Relaxed structures: Pnma GeSe(100) on I4/mmm La2O2Te(101)

6 cells of GeSe(100) on 4 of La2O2Te(101), with [021] along [13-1]; the film is strained by +4.4% and +4.0% in the plane and −2.4% along its normal. The learned potential PET-MAD placed the film on the substrate, for up to three pairs of terminations. DFT then relaxed up to 6 Å on each side of the interface, with the rest of the substrate held and the rest of the film rigid, and the same atoms of each slab alone.

The strained slab of Pnma GeSe(100) alone (60 Ge and 60 Se atoms), relaxed in r2SCAN+rVV10:
120
Lattice="-6.1695 6.8511 0 -10.2825 -6.8511 0 0 0 38.4" pbc="T T F"
Ge -8.485 -4.455 7.17
Ge -12.254 -3.313 7.171
Ge -3.343 -1.03 7.17
Ge -7.112 0.112 7.17
Ge -10.883 1.255 7.17
Ge -5.742 4.681 7.171
Se -6.112 -3.416 7.399
Se -9.881 -2.274 7.4
Se -13.651 -1.133 7.4
Se -0.97 0.01 7.399
Se -4.739 1.151 7.4
Se -8.509 2.293 7.399
Se -8.677 -5.115 9.597
Se -12.448 -3.972 9.598
Se -3.536 -1.69 9.597
Se -7.306 -0.547 9.598
Se -11.078 0.594 9.596
Se -5.936 4.02 9.598
Ge -5.908 -2.728 9.845
Ge -9.679 -1.586 9.846
Ge -13.45 -0.445 9.846
Ge -0.767 0.699 9.845
Ge -4.538 1.84 9.846
Ge -8.308 2.981 9.845
Ge -8.149 -3.285 12.505
Ge -11.919 -2.143 12.505
Ge -3.007 0.141 12.505
Ge -6.778 1.283 12.505
Ge -10.548 2.425 12.505
Ge -5.407 5.85 12.505
Se -10.512 -4.304 12.816
Se -5.371 -0.879 12.816
Se -9.141 0.263 12.816
Se -12.912 1.405 12.816
Se -4 3.688 12.816
Se -7.77 4.83 12.816
Se -7.938 -2.591 14.949
Se -11.709 -1.449 14.949
Se -15.479 -0.307 14.949
Se -2.797 0.835 14.949
Se -6.567 1.977 14.949
Se -10.338 3.119 14.949
Ge -10.718 -4.997 15.26
Ge -5.577 -1.572 15.26
Ge -9.347 -0.43 15.26
Ge -13.117 0.712 15.26
Ge -4.205 2.996 15.26
Ge -7.976 4.138 15.26
Ge -8.481 -4.416 17.824
Ge -12.252 -3.274 17.824
Ge -3.34 -0.991 17.824
Ge -7.11 0.151 17.824
Ge -10.881 1.293 17.824
Ge -5.739 4.719 17.824
Se -6.118 -3.392 18.131
Se -9.889 -2.25 18.131
Se -13.659 -1.108 18.131
Se -0.977 0.034 18.131
Se -4.747 1.175 18.131
Se -8.518 2.317 18.131
Se -8.69 -5.103 20.27
Se -12.46 -3.962 20.27
Se -3.549 -1.678 20.27
Se -7.319 -0.536 20.27
Se -11.089 0.606 20.27
Se -5.948 4.031 20.27
Ge -5.912 -2.702 20.578
Ge -9.682 -1.56 20.578
Ge -13.452 -0.418 20.578
Ge -0.77 0.724 20.578
Ge -4.54 1.865 20.578
Ge -8.311 3.007 20.578
Ge -8.149 -3.285 23.143
Ge -11.919 -2.143 23.143
Ge -3.007 0.141 23.143
Ge -6.778 1.283 23.143
Ge -10.548 2.425 23.143
Ge -5.407 5.85 23.143
Se -10.512 -4.304 23.454
Se -5.371 -0.879 23.454
Se -9.141 0.263 23.454
Se -12.912 1.405 23.454
Se -4 3.688 23.454
Se -7.77 4.83 23.454
Se -7.938 -2.591 25.587
Se -11.709 -1.449 25.587
Se -15.479 -0.307 25.587
Se -2.797 0.835 25.587
Se -6.567 1.977 25.587
Se -10.338 3.119 25.587
Ge -10.718 -4.997 25.898
Ge -5.577 -1.572 25.898
Ge -9.347 -0.43 25.898
Ge -13.117 0.712 25.898
Ge -4.205 2.996 25.898
Ge -7.976 4.138 25.898
Ge -8.471 -4.43 28.583
Ge -12.241 -3.289 28.583
Ge -3.33 -1.005 28.583
Ge -7.1 0.137 28.583
Ge -10.87 1.279 28.583
Ge -5.729 4.704 28.583
Se -6.104 -3.402 28.842
Se -9.874 -2.26 28.842
Se -13.644 -1.118 28.842
Se -0.963 0.024 28.842
Se -4.733 1.165 28.842
Se -8.503 2.307 28.842
Se -8.675 -5.126 31.014
Se -12.445 -3.984 31.014
Se -3.533 -1.7 31.014
Se -7.303 -0.558 31.014
Se -11.074 0.583 31.014
Se -5.932 4.009 31.014
Ge -5.91 -2.739 31.265
Ge -9.68 -1.597 31.265
Ge -13.45 -0.455 31.265
Ge -0.768 0.687 31.265
Ge -4.538 1.829 31.265
Ge -8.309 2.97 31.265
